Relaxed point defects in Al9InMg5Te20 (I-4)

Each is one defect in a periodic cell, named by the atoms that it adds and removes. Nearby atoms may have rearranged, and its site needn't be the most stable one. Unless it was free, the lattice is the bulk crystal's, which may come from another functional.

In in place of one Te atom (Al18In3Mg10Te39, charge +3), loosely relaxed in r2SCAN+rVV10:
70
Lattice="0 0 11.8207 13.887 0 0 0 13.887 0" pbc="T T T"
Al 2.85 5.617 -0.001
Al 0.005 0.007 0.061
Al 10.936 8.671 0.365
Te 6.152 2.066 1.242
Te 7.762 11.839 1.204
Te 2.143 0.862 1.291
Te 3.457 10.332 1.345
Te 11.732 13.059 1.286
Te 10.381 3.577 1.398
Te 0.712 4.847 1.412
Te 4.915 6.406 1.398
Te 8.922 7.449 1.359
Te 13.249 9.15 1.36
Al 1.384 2.733 2.941
Mg 2.79 12.547 2.922
In 6.945 13.872 2.942
Mg 11.125 1.295 2.966
Mg 5.557 4.177 2.955
Al 9.7 5.561 3.036
Al 4.168 8.39 2.956
Mg 8.287 9.753 2.956
Al 12.483 11.167 2.952
Mg 0.001 7.018 3.067
Te 13.319 1.996 4.512
Te 3.343 3.485 4.514
Te 10.522 10.419 4.521
Te 0.564 11.909 4.5
Te 7.736 4.833 4.598
Te 11.678 6.279 4.584
Te 2.22 7.668 4.578
Te 6.113 9.117 4.562
Te 8.988 0.814 4.665
Te 4.894 13.086 4.66
Al 12.507 4.118 5.818
Al 4.124 1.371 5.908
Al 6.908 6.996 5.875
Al 1.377 9.808 5.856
Al 9.748 12.524 5.927
Te 0.828 4.781 7.088
Te 13.053 8.993 7.104
Te 4.803 6.164 7.238
Te 9.065 7.824 7.188
Te 2.019 0.54 7.261
Te 6.235 2.222 7.253
Te 10.464 3.335 7.271
Te 3.454 10.535 7.29
Te 7.629 11.71 7.266
Te 11.877 13.317 7.275
Mg 9.267 5.441 8.491
In 0.403 7.018 8.572
Mg 6.917 0.019 8.843
Al 5.506 4.191 8.824
Al 8.267 9.718 8.842
Al 11.077 1.347 8.861
Mg 1.45 2.711 8.854
Mg 4.203 8.362 8.856
Mg 12.596 11.142 8.854
Al 2.792 12.513 8.883
Te 13.081 2.115 10.419
Te 10.353 10.351 10.357
Te 9.128 0.676 10.458
Te 3.566 3.503 10.462
Te 7.464 4.945 10.457
Te 6.38 8.953 10.472
Te 0.826 11.818 10.5
Te 4.755 13.22 10.466
Te 2.026 7.819 10.627
In 12.249 5.012 11.21
Al 8.274 2.795 11.741
Al 5.574 11.095 11.786

In in place of one Te atom (Al18In3Mg10Te39, charge -1), relaxed in r2SCAN+rVV10:
70
Lattice="0 0 11.8207 13.887 0 0 0 13.887 0" pbc="T T T"
Al 2.857 5.648 0.002
Al 11.141 8.2 0.252
Te 6.18 2.085 1.221
Te 7.774 11.812 1.218
Te 2.122 0.831 1.285
Te 10.414 3.739 1.266
Te 0.702 4.849 1.324
Te 11.766 13.111 1.334
Te 4.957 6.393 1.417
Te 3.498 10.331 1.374
Te 13.25 9.239 1.454
Te 8.89 7.623 1.552
Mg 11.106 1.48 2.85
Al 1.395 2.808 2.858
Mg 2.755 12.535 2.934
In 6.944 13.872 2.903
Mg 5.606 4.179 2.961
Al 9.684 5.616 2.999
Mg 0.015 7.012 2.986
Al 4.181 8.361 2.979
Al 12.523 11.202 3.007
Mg 8.288 9.806 3.098
Te 13.336 2.023 4.425
Te 3.383 3.438 4.469
Te 9.009 0.783 4.601
Te 7.769 4.796 4.608
Te 11.713 6.241 4.551
Te 2.215 7.668 4.564
Te 6.086 9.078 4.647
Te 10.559 10.445 4.587
Te 0.604 11.916 4.591
Te 4.901 13.075 4.64
Al 12.605 4.119 5.849
Al 4.122 1.353 5.901
Al 6.939 6.933 5.919
Al 1.367 9.764 5.936
Al 9.793 12.54 5.953
Te 10.46 3.209 7.098
Te 0.877 4.891 7.06
Te 4.793 6.102 7.202
Te 9.071 7.69 7.248
Te 13.185 8.893 7.227
Te 2.039 0.574 7.306
Te 6.23 2.174 7.255
Te 3.498 10.548 7.293
Te 7.702 11.672 7.31
Te 11.899 13.265 7.342
Mg 9.543 5.28 8.689
Al 11.141 1.38 8.844
Mg 1.338 2.817 8.802
Al 5.431 4.13 8.831
Mg 4.208 8.306 8.821
Al 8.425 9.66 8.889
Mg 12.534 10.993 8.873
Al 2.779 12.493 8.889
Mg 6.947 13.872 8.858
In 13.755 6.696 9.098
Te 9.139 0.743 10.436
Te 7.373 4.93 10.374
Te 6.405 8.953 10.416
Te 13.058 2.164 10.459
Te 3.494 3.47 10.458
In 11.399 6.11 10.509
Te 2.132 7.757 10.527
Te 10.385 10.281 10.498
Te 0.815 11.786 10.485
Te 4.772 13.187 10.469
Al 8.302 2.883 11.726
Al 13.875 0.026 11.79
Al 5.598 11.05 11.781

In in place of one Te atom (Al18In3Mg10Te39, charge -3), loosely relaxed in r2SCAN+rVV10:
70
Lattice="0 0 11.8207 13.887 0 0 0 13.887 0" pbc="T T T"
Al 13.884 0.015 0.026
Al 8.315 2.701 0.032
Al 2.807 5.633 0.021
Al 11.07 8.354 0.002
Te 7.36 11.033 0.351
Te 11.748 13.098 1.34
Te 2.112 0.828 1.377
Te 6.327 1.776 1.379
Te 10.438 3.57 1.371
Te 0.684 4.792 1.352
Te 13.192 9.163 1.351
Te 4.852 6.313 1.525
Te 9.054 7.581 1.54
Te 3.242 10.294 1.487
Mg 8.112 10.057 2.805
Mg 5.643 3.966 2.9
Al 12.445 11.126 2.937
Mg 11.093 1.388 3.011
Al 1.438 2.833 2.951
Al 9.73 5.51 2.992
Mg 0.021 6.987 2.957
Al 4.117 8.378 3.01
In 7.385 13.209 2.966
Mg 2.812 12.549 3.058
Te 13.355 2.062 4.504
Te 3.398 3.568 4.541
Te 11.741 6.212 4.548
Te 10.389 10.574 4.451
Te 0.512 11.858 4.535
Te 7.738 4.821 4.568
Te 2.18 7.6 4.626
Te 6.111 9.095 4.563
Te 4.884 13.242 4.684
Te 9.064 1.021 4.795
Al 4.084 1.427 5.941
Al 12.565 4.13 5.928
Al 7.011 6.984 5.899
Al 1.344 9.752 5.886
Al 9.791 12.716 5.946
Te 9.151 7.818 7.11
Te 13.053 9.002 7.119
Te 0.831 4.905 7.205
Te 1.925 0.684 7.266
Te 6.184 2.25 7.339
Te 3.4 10.566 7.267
Te 7.72 11.779 7.25
Te 11.947 13.368 7.33
Te 10.488 3.456 7.387
Te 4.941 6.368 7.444
Mg 9.688 5.72 8.842
Al 2.708 12.592 8.79
Al 11.122 1.401 8.91
Al 5.555 4.261 8.902
In 13.876 6.986 8.895
Al 7.979 9.601 8.882
Mg 12.54 11.113 8.86
Mg 6.863 13.84 8.886
Mg 1.388 2.808 8.954
Mg 4.558 8.725 9.11
Te 10.356 10.279 10.257
Te 9.137 0.628 10.444
Te 4.616 13.177 10.431
Te 13.067 2.144 10.536
Te 3.608 3.503 10.516
Te 7.573 4.844 10.489
Te 2.133 7.759 10.492
Te 0.815 11.808 10.471
Te 11.82 6.142 10.604
In 6.721 8.264 11
Al 4.977 10.589 11.229

In in place of one Te atom (Al18In3Mg10Te39, charge +2, atomic moments summing to 0.5 μB), relaxed in r2SCAN+rVV10:
70
Lattice="0 0 11.8207 13.887 0 0 0 13.887 0" pbc="T T T"
Al 0 0.041 0.004
Al 11.064 8.21 0.286
Te 6.211 2.114 1.227
Te 7.763 11.841 1.171
Te 2.142 0.845 1.288
Te 10.451 3.704 1.284
Te 3.444 10.346 1.34
Te 11.744 13.071 1.265
Te 0.73 4.917 1.406
Te 4.936 6.418 1.406
Te 13.233 9.17 1.392
Te 8.866 7.485 1.457
Mg 11.113 1.366 2.865
Al 1.357 2.725 2.904
In 6.961 13.881 2.908
Mg 5.566 4.193 2.963
Al 9.685 5.572 3.035
Al 4.159 8.407 2.951
Mg 8.306 9.797 2.974
Al 12.474 11.176 2.955
Mg 2.753 12.53 2.953
Mg 0.018 7.085 3.098
Te 13.302 1.975 4.463
Te 3.325 3.483 4.481
Te 10.528 10.441 4.542
Te 0.556 11.839 4.549
Te 9.012 0.819 4.627
Te 7.745 4.813 4.631
Te 11.692 6.256 4.577
Te 2.25 7.656 4.602
Te 6.102 9.141 4.557
Te 4.905 13.104 4.636
Al 12.583 4.112 5.81
Al 6.9 7.012 5.849
Al 4.108 1.376 5.893
Al 9.784 12.549 5.943
Al 1.346 9.732 5.952
Te 0.884 4.832 7.054
Te 9.062 7.826 7.142
Te 10.538 3.294 7.244
Te 4.807 6.151 7.213
Te 13.081 8.872 7.234
Te 2.016 0.546 7.257
Te 6.214 2.215 7.258
Te 3.466 10.549 7.275
Te 7.683 11.706 7.306
Te 11.905 13.28 7.335
Mg 9.113 5.348 8.268
Mg 6.923 0.015 8.85
Mg 1.417 2.743 8.816
Al 5.483 4.192 8.828
Mg 4.149 8.343 8.823
Al 11.144 1.352 8.894
In 0.007 6.718 8.904
Al 8.315 9.682 8.873
Mg 12.542 11.041 8.897
Al 2.78 12.507 8.876
Te 9.138 0.715 10.446
Te 7.47 4.987 10.403
Te 6.345 8.953 10.435
Te 10.391 10.123 10.446
Te 13.089 2.204 10.46
Te 3.544 3.514 10.462
Te 0.811 11.823 10.483
Te 4.75 13.223 10.46
Te 2.008 7.793 10.569
In 12.336 5.635 11.352
Al 8.322 2.859 11.702
Al 2.873 5.67 11.799
Al 5.563 11.088 11.772

In in place of one Te atom (Al18In3Mg10Te39, charge -2, atomic moments summing to 0.4 μB), relaxed in r2SCAN+rVV10:
70
Lattice="0 0 11.8207 13.887 0 0 0 13.887 0" pbc="T T T"
Al 11.199 8.027 0.02
Te 6.137 2.078 1.22
Te 7.774 11.824 1.225
Te 2.121 0.84 1.274
Te 0.683 4.811 1.325
Te 11.771 13.098 1.316
Te 10.328 3.587 1.44
Te 4.922 6.388 1.383
Te 13.209 9.217 1.392
Te 3.506 10.335 1.361
Te 8.935 7.569 1.474
In 6.951 0.003 2.916
Mg 11.125 1.372 2.949
Al 1.412 2.807 2.877
Mg 13.874 7.02 2.924
Mg 2.766 12.548 2.905
Mg 5.597 4.196 2.954
Al 9.672 5.615 3.007
Al 4.179 8.354 2.96
Mg 8.319 9.742 3.025
Al 12.526 11.167 2.957
Te 13.362 2.018 4.461
Te 3.394 3.452 4.494
Te 11.716 6.239 4.533
Te 2.194 7.684 4.528
Te 0.602 11.939 4.533
Te 7.746 4.825 4.618
Te 6.107 9.071 4.607
Te 10.544 10.463 4.554
Te 4.89 13.096 4.638
Te 8.992 0.79 4.658
Al 4.121 1.367 5.922
Al 12.611 4.129 5.855
Al 6.94 6.952 5.946
Al 1.369 9.802 5.891
Al 9.784 12.535 5.963
Te 10.443 3.309 7.13
Te 0.836 4.956 7.081
Te 4.796 6.131 7.231
Te 13.171 8.99 7.151
Te 2.033 0.598 7.325
Te 6.229 2.192 7.272
Te 9.083 7.719 7.253
Te 3.505 10.552 7.27
Te 7.684 11.682 7.303
Te 11.883 13.314 7.343
Al 11.129 1.45 8.841
Mg 1.326 2.878 8.802
Mg 9.798 5.455 8.837
Mg 6.96 0.001 8.86
Al 5.481 4.173 8.854
Mg 4.157 8.322 8.856
Al 8.426 9.684 8.88
Mg 12.513 11.03 8.858
Al 2.775 12.49 8.875
In 13.48 6.783 9.094
Te 9.146 0.752 10.439
Te 3.514 3.493 10.446
Te 7.47 4.94 10.361
Te 6.399 8.967 10.405
Te 13.068 2.153 10.477
Te 2.048 7.741 10.484
Te 10.38 10.276 10.488
Te 0.826 11.75 10.473
Te 4.771 13.188 10.454
In 11.651 5.589 10.868
Al 13.885 0.002 11.765
Al 8.285 2.872 11.75
Al 2.805 5.663 11.791
Al 5.606 11.06 11.776

In in place of one Al atom (Al17In3Mg10Te40, charge -2), loosely relaxed in r2SCAN+rVV10:
70
Lattice="0 0 11.8207 13.887 0 0 0 13.887 0" pbc="T T T"
Al 2.898 5.604 0.153
Te 6.134 2.035 1.248
Te 2.113 0.8 1.314
Te 10.395 3.589 1.296
Te 9.015 7.492 1.318
Te 7.856 11.862 1.302
Te 11.737 13.022 1.265
Te 0.728 4.703 1.381
Te 13.148 9.142 1.42
Te 5.021 6.33 1.54
Te 3.438 10.388 1.601
Mg 11.054 1.342 2.818
Al 9.713 5.543 2.93
Mg 0.02 6.912 2.933
Mg 8.301 9.654 2.929
Al 12.441 11.128 2.949
Al 1.347 2.719 2.951
Mg 5.616 4.101 3.048
Al 4.144 8.306 3.045
In 6.938 13.874 2.998
Mg 2.762 12.617 3.06
Te 13.224 1.891 4.424
Te 3.352 3.416 4.516
Te 11.702 6.154 4.515
Te 10.444 10.468 4.513
Te 0.502 11.948 4.503
Te 7.808 4.814 4.606
Te 2.126 7.662 4.606
Te 6.145 9.047 4.605
Te 9.015 0.838 4.671
Te 4.897 13.095 4.759
Al 12.434 3.975 5.842
Al 6.947 6.928 5.949
Al 1.212 9.823 5.881
Al 4.102 1.385 5.986
Al 9.744 12.547 5.953
Te 12.914 9.067 7.029
Te 0.661 4.661 7.061
Te 9.093 7.725 7.232
Te 1.969 0.589 7.297
Te 6.241 2.236 7.257
Te 10.336 3.353 7.321
Te 4.8 6.136 7.253
Te 3.37 10.47 7.298
Te 7.631 11.695 7.278
Te 11.843 13.329 7.337
In 0.974 7.285 8.369
Mg 6.918 0.024 8.82
Al 8.333 9.665 8.827
Al 2.72 12.483 8.823
Al 11.094 1.41 8.898
Mg 1.342 2.797 8.898
Al 5.555 4.217 8.855
Mg 9.94 5.629 8.946
Mg 12.472 11.053 8.851
Mg 3.807 8.207 8.957
Te 12.196 6.373 10.303
Te 6.304 8.847 10.264
Te 3.581 3.531 10.449
Te 7.564 4.931 10.395
Te 4.668 13.331 10.361
Te 9.095 0.676 10.456
Te 13.056 2.098 10.519
Te 10.26 10.388 10.457
Te 0.804 11.724 10.467
Te 2.153 7.88 11.177
Al 11.161 8.232 11.739
Al 8.284 2.816 11.763
In 5.557 11.07 11.758
Al 13.881 13.842 11.804

In in place of one Mg atom (Al36In5Mg19Te80, charge +1), relaxed in r2SCAN+rVV10:
140
Lattice="0 13.887 -11.8207 13.887 0 -11.8207 -13.887 0 -11.8207" pbc="T T T"
Te 0.566 11.865 -30.951
Al 1.36 9.757 -29.584
Al -4.126 12.522 -29.535
Te -0.801 9.001 -28.309
Te 3.462 10.529 -28.183
Te -6.24 11.7 -28.194
Te -2.006 13.324 -28.171
In -0.001 6.936 -26.595
Mg 4.176 8.306 -26.61
Al -5.542 9.712 -26.618
Mg -1.38 11.108 -26.584
Mg 6.958 13.867 -26.595
Al 2.79 12.46 -26.543
Te 6.383 8.963 -25.038
Te -3.58 10.407 -25.011
Te 0.813 11.766 -24.97
Te -9.128 13.191 -24.999
Te 4.761 13.197 -24.987
Te -2.066 6.137 -24.882
Te 2.058 7.751 -24.886
Al -8.305 11.066 -23.675
Al 5.584 11.059 -23.658
Al 2.821 5.581 -23.621
Al -2.824 8.304 -23.615
Al 0.027 13.866 -23.608
Te -6.138 11.824 -22.401
Te 7.754 11.827 -22.4
Te 2.132 0.818 -22.326
Te -3.473 3.575 -22.268
Te 0.694 4.755 -22.295
Te 4.924 6.385 -22.252
Te -0.697 9.141 -22.296
Te -10.405 10.305 -22.276
Te 3.478 10.31 -22.263
Te -2.122 13.077 -22.324
Te 11.762 13.064 -22.325
Te -4.927 7.499 -22.246
Te 8.954 7.496 -22.249
Mg -2.772 1.358 -20.709
Al 1.403 2.77 -20.727
Mg 5.589 4.18 -20.686
Al -4.176 5.538 -20.668
Mg 0.001 6.95 -20.708
Al -9.716 8.345 -20.667
Al 4.175 8.339 -20.664
Mg -5.579 9.709 -20.673
Mg 8.308 9.709 -20.67
Al -1.4 11.115 -20.708
Al 12.481 11.119 -20.709
Mg -11.12 12.514 -20.717
Mg 2.775 12.512 -20.687
In 6.94 13.879 -20.684
Te -0.55 2.006 -19.129
Te 3.366 3.473 -19.116
Te 7.767 4.81 -19.053
Te -2.178 6.245 -19.09
Te -11.694 7.631 -19.086
Te 2.177 7.639 -19.09
Te -7.767 9.068 -19.058
Te -3.368 10.427 -19.112
Te 10.52 10.42 -19.105
Te 0.554 11.875 -19.123
Te -4.883 0.807 -18.976
Te -6.115 4.815 -19.045
Te 6.117 9.072 -19.049
Te -9.011 13.087 -18.977
Te 4.886 13.083 -18.964
Al -1.381 4.103 -17.796
Al 1.362 9.767 -17.762
Al 4.15 1.384 -17.741
Al -6.945 6.944 -17.731
Al 6.947 6.943 -17.741
Al -4.121 12.521 -17.7
Te -13.081 4.881 -16.491
Te 0.806 4.912 -16.501
Te -0.813 8.995 -16.501
Te 2.015 0.533 -16.368
Te -7.635 2.191 -16.372
Te 6.245 2.175 -16.369
Te -3.453 3.381 -16.356
Te 10.42 3.367 -16.353
Te -9.072 6.123 -16.413
Te 4.807 6.124 -16.418
Te -4.815 7.769 -16.417
Te 9.066 7.76 -16.409
Te 3.455 10.514 -16.353
Te -6.249 11.688 -16.383
Te -2.016 13.325 -16.339
Mg -6.94 0 -14.776
Al -2.789 1.387 -14.794
Al 11.123 1.401 -14.756
Mg -12.522 2.766 -14.762
In 1.372 2.765 -14.773
Al -8.351 4.173 -14.798
Al 5.561 4.184 -14.831
Mg -4.19 5.592 -14.791
Mg 9.707 5.577 -14.789
Mg 4.191 8.317 -14.79
Al -5.541 9.712 -14.797
Mg -1.366 11.122 -14.76
Al 2.771 12.488 -14.753
In -0.027 6.984 -14.738
Te -4.732 0.699 -13.173
Te 9.135 0.699 -13.178
Te -10.314 3.479 -13.196
Te 3.596 3.456 -13.169
Te -6.387 4.924 -13.216
Te 7.482 4.923 -13.207
Te 6.392 8.956 -13.209
Te -3.571 10.399 -13.197
Te -0.832 2.134 -13.128
Te 13.067 2.128 -13.141
Te -2.071 6.129 -13.052
Te 2.073 7.736 -13.064
Te 0.824 11.755 -13.143
Al -5.584 2.823 -11.849
Al 8.312 2.817 -11.846
Al 2.793 5.589 -11.758
Al -2.826 8.309 -11.78
Al 0.001 13.885 -11.827
Te -7.753 2.053 -10.587
Te 6.145 2.068 -10.571
Te 2.141 0.825 -10.49
Te 0.681 4.741 -10.454
Te -0.695 9.132 -10.462
Te -3.483 3.565 -10.444
Te 4.92 6.372 -10.434
In -6.936 -0.001 -8.873
Mg -2.771 1.366 -8.863
Al 1.404 2.767 -8.862
Mg -0.006 6.949 -8.855
Mg 5.584 4.175 -8.837
Al -4.169 5.543 -8.843
Te -0.56 2.011 -7.294
Te 3.375 3.465 -7.276
Te -2.19 6.243 -7.262
Te -4.89 0.802 -7.144
Al 4.125 1.362 -5.872
Al -1.364 4.121 -5.931
Te 2.016 0.556 -4.518

Al in place of one Mg atom (Al37In4Mg19Te80, charge +1), relaxed in r2SCAN+rVV10:
140
Lattice="0 13.887 -11.8207 13.887 0 -11.8207 -13.887 0 -11.8207" pbc="T T T"
Te 0.565 11.875 -30.944
Al 1.358 9.767 -29.581
Al -4.127 12.522 -29.537
Te -0.802 9.004 -28.306
Te 3.45 10.568 -28.18
Te -6.239 11.703 -28.191
Te -2.004 13.32 -28.175
In -0.007 6.936 -26.595
Mg 4.169 8.329 -26.614
Al -5.541 9.712 -26.618
Mg -1.378 11.111 -26.578
Mg 6.956 13.87 -26.601
Al 2.775 12.494 -26.529
Te 6.382 8.965 -25.039
Te -3.58 10.407 -25.007
Te 0.819 11.757 -24.957
Te -9.118 13.193 -25.004
Te 4.766 13.199 -24.982
Te -2.076 6.137 -24.888
Te 2.053 7.754 -24.89
Al -8.301 11.07 -23.673
Al 5.584 11.059 -23.654
Al 2.819 5.585 -23.624
Al -2.824 8.302 -23.614
Al 0.06 13.882 -23.62
Te -6.142 11.834 -22.388
Te 7.754 11.83 -22.399
Te 2.135 0.817 -22.331
Te -3.482 3.574 -22.273
Te 0.69 4.758 -22.299
Te 4.923 6.39 -22.257
Te -0.697 9.138 -22.295
Te -10.404 10.31 -22.277
Te 3.477 10.309 -22.257
Te -2.098 13.098 -22.34
Te 11.763 13.061 -22.33
Te -4.92 7.491 -22.235
Te 8.955 7.498 -22.247
Mg -2.776 1.356 -20.719
Al 1.404 2.772 -20.735
Mg 5.593 4.183 -20.697
Al -4.165 5.53 -20.656
Mg 0.005 6.948 -20.703
Al -9.725 8.335 -20.68
Al 4.173 8.335 -20.659
Mg -5.577 9.709 -20.673
Mg 8.307 9.711 -20.67
Al -1.392 11.125 -20.718
Al 12.482 11.124 -20.704
Mg -11.122 12.517 -20.712
Mg 2.779 12.508 -20.674
In 6.935 13.883 -20.688
Te -0.549 1.993 -19.145
Te 3.365 3.493 -19.13
Te 7.768 4.808 -19.057
Te -2.156 6.222 -19.072
Te -11.695 7.639 -19.08
Te 2.18 7.624 -19.08
Te -7.774 9.062 -19.07
Te -3.361 10.432 -19.12
Te 10.52 10.419 -19.105
Te 0.555 11.866 -19.115
Te -4.885 0.808 -18.982
Te -6.117 4.814 -19.043
Te 6.118 9.072 -19.048
Te -9.032 13.11 -18.957
Te 4.893 13.085 -18.957
Al -1.368 4.071 -17.78
Al 1.366 9.754 -17.758
Al 4.137 1.418 -17.732
Al -6.947 6.946 -17.732
Al 6.948 6.942 -17.743
Al -4.119 12.521 -17.701
Te -13.082 4.883 -16.489
Te -0.801 8.957 -16.496
Te -7.632 2.196 -16.366
Te 6.255 2.182 -16.381
Te -3.463 3.378 -16.363
Te 0.815 4.781 -16.398
Te -9.074 6.134 -16.408
Te 4.806 6.126 -16.42
Te -4.815 7.773 -16.421
Te 9.066 7.759 -16.408
Te 3.458 10.512 -16.351
Te -6.248 11.688 -16.387
Te 2.01 0.658 -16.276
Te 10.419 3.364 -16.349
Te -2.015 13.318 -16.334
Mg -6.915 0.009 -14.769
Al -2.752 1.404 -14.805
Al 11.123 1.397 -14.754
Mg -12.522 2.767 -14.761
Al 1.378 2.76 -14.773
Al -8.352 4.18 -14.797
Al 5.524 4.164 -14.841
Mg -4.188 5.595 -14.794
Mg 9.684 5.57 -14.784
Mg 4.19 8.315 -14.785
Al -5.54 9.714 -14.797
Mg -1.359 11.102 -14.765
Al 2.777 12.49 -14.754
In -0.01 6.951 -14.726
Te 3.469 3.442 -13.257
Te -4.691 0.713 -13.174
Te 9.132 0.697 -13.179
Te -0.705 2.148 -13.22
Te -10.313 3.48 -13.195
Te -6.383 4.924 -13.216
Te 7.443 4.907 -13.211
Te 6.393 8.958 -13.205
Te -3.569 10.402 -13.197
Te 13.066 2.128 -13.14
Te 2.068 7.743 -13.054
Te 0.828 11.754 -13.146
Te -2.074 6.13 -13.048
Al -5.571 2.826 -11.849
Al 8.3 2.813 -11.847
Al 2.756 5.573 -11.771
Al -2.825 8.313 -11.777
Al 0.002 13.884 -11.829
Te -7.744 2.053 -10.593
Te 6.131 2.066 -10.579
Te 2.157 0.827 -10.469
Te 4.893 6.35 -10.451
Te -0.694 9.134 -10.456
Te -3.469 3.568 -10.447
Te 0.66 4.739 -10.438
In -6.947 0.007 -8.859
Mg -2.769 1.369 -8.865
Al 1.403 2.769 -8.852
Mg 5.583 4.172 -8.84
Al -4.166 5.542 -8.845
Mg -0.01 6.953 -8.844
Te -0.562 2.009 -7.287
Te 3.378 3.468 -7.27
Te -2.195 6.244 -7.254
Te -4.887 0.803 -7.145
Al 4.129 1.364 -5.868
Al -1.366 4.121 -5.927
Te 2.017 0.558 -4.517

Mg in place of one Al atom (Al35In4Mg21Te80, charge -1), relaxed in r2SCAN+rVV10:
140
Lattice="0 13.887 -11.8207 13.887 0 -11.8207 -13.887 0 -11.8207" pbc="T T T"
Te 0.545 11.862 -30.949
Al 1.352 9.772 -29.588
Al -4.143 12.513 -29.513
Te -0.801 9.001 -28.296
Te 3.453 10.513 -28.174
Te -6.267 11.698 -28.179
Te -2.022 13.326 -28.164
In 0.001 6.928 -26.595
Mg 4.173 8.307 -26.611
Al -5.554 9.712 -26.61
Mg -1.371 11.123 -26.585
Al 2.774 12.489 -26.58
Mg 6.965 13.885 -26.585
Te 6.385 8.966 -25.043
Te -3.581 10.411 -25.016
Te 0.821 11.764 -24.968
Te -9.153 13.174 -25.017
Te 4.758 13.187 -25.001
Te -2.06 6.141 -24.871
Te 2.061 7.739 -24.883
Al -8.323 11.075 -23.668
Al 5.577 11.064 -23.665
Al 2.812 5.563 -23.616
Al -2.823 8.31 -23.617
Te -6.149 11.826 -22.399
Te 7.747 11.828 -22.412
Te 2.252 0.859 -22.266
Te 0.714 4.732 -22.266
Te 4.925 6.376 -22.261
Te 8.961 7.51 -22.261
Te -0.7 9.129 -22.282
Te 3.475 10.306 -22.267
Te 11.638 13.028 -22.267
Te -2.123 13.066 -22.315
Te -3.474 3.555 -22.246
Te -4.922 7.502 -22.24
Te -10.413 10.332 -22.248
Mg -2.767 1.317 -20.68
Al 1.468 2.742 -20.691
Mg 5.564 4.167 -20.675
Al -4.169 5.527 -20.667
Mg -0.002 6.923 -20.698
Al 4.175 8.333 -20.674
Al -9.717 8.36 -20.668
Mg -5.58 9.715 -20.672
Mg 8.325 9.721 -20.675
Al -1.398 11.113 -20.702
Al 12.421 11.145 -20.692
Mg 2.764 12.515 -20.698
Mg -11.118 12.569 -20.681
Te -0.543 2.025 -19.128
Te 7.757 4.824 -19.07
Te -2.191 6.243 -19.088
Te -11.695 7.647 -19.089
Te 2.189 7.621 -19.105
Te -7.763 9.071 -19.05
Te 6.131 9.063 -19.07
Te -3.374 10.435 -19.108
Te 0.56 11.864 -19.119
Te 3.39 3.496 -19.047
Te -6.124 4.816 -19.049
Te 10.499 10.391 -19.047
Te 4.886 13.087 -18.988
Te -4.902 0.805 -18.936
Te -8.983 13.082 -18.936
Al -1.35 4.116 -17.768
Al 1.374 9.745 -17.769
Al 4.143 1.374 -17.692
Al -6.944 6.944 -17.731
Al 6.944 6.943 -17.731
Al -4.116 12.536 -17.694
Te -13.082 4.903 -16.526
Te 0.801 4.887 -16.473
Te -0.806 8.984 -16.526
Te -7.646 2.191 -16.374
Te 6.267 2.189 -16.357
Te -3.451 3.374 -16.354
Te 10.391 3.389 -16.415
Te -9.071 6.124 -16.413
Te 4.825 6.131 -16.392
Te -4.816 7.763 -16.412
Te 9.062 7.756 -16.392
Te 3.497 10.497 -16.414
Te -6.242 11.695 -16.374
Te 2.023 0.56 -16.343
Te -2.025 13.342 -16.335
Mg -6.963 0.002 -14.764
Al -2.773 1.397 -14.761
Al 11.145 1.467 -14.771
Mg -12.57 2.769 -14.782
Mg 1.372 2.764 -14.763
Al -8.36 4.17 -14.795
Al 5.554 4.175 -14.788
Mg -4.173 5.58 -14.79
Mg 9.72 5.563 -14.787
In -0.001 6.96 -14.774
Mg 4.167 8.323 -14.787
Al -5.527 9.717 -14.795
Mg -1.317 11.119 -14.781
Al 2.743 12.42 -14.771
Te -4.757 0.701 -13.179
Te 9.154 0.713 -13.196
Te 13.028 2.25 -13.195
Te -10.331 3.474 -13.215
Te 3.581 3.475 -13.194
Te -6.385 4.921 -13.223
Te 7.51 4.925 -13.201
Te 6.377 8.961 -13.202
Te -3.556 10.414 -13.215
Te 0.86 11.637 -13.196
Te -0.821 2.123 -13.148
Te -2.061 6.149 -13.062
Te 2.06 7.747 -13.049
Al 0 0 -11.821
Al -5.577 2.823 -11.844
Al 8.324 2.812 -11.847
Al 2.823 5.577 -11.797
Al -2.813 8.324 -11.794
Te -7.747 2.06 -10.593
Te 6.148 2.061 -10.579
Te 2.124 0.821 -10.494
Te 0.7 4.757 -10.462
Te -3.474 3.581 -10.447
Te 4.922 6.385 -10.419
Te -0.713 9.153 -10.445
In -6.96 0 -8.868
In 6.959 0.001 -8.866
Mg -2.765 1.371 -8.878
Al 1.398 2.774 -8.881
Mg 5.581 4.173 -8.851
Al -4.175 5.554 -8.853
Mg 0.002 6.964 -8.877
Te -0.56 2.023 -7.299
Te 3.374 3.452 -7.287
Te -2.189 6.267 -7.285
Te -4.886 0.801 -7.168
Al 4.115 1.351 -5.873
Al -1.374 4.143 -5.95
Te 2.024 0.544 -4.514
Mg 0.002 0 0
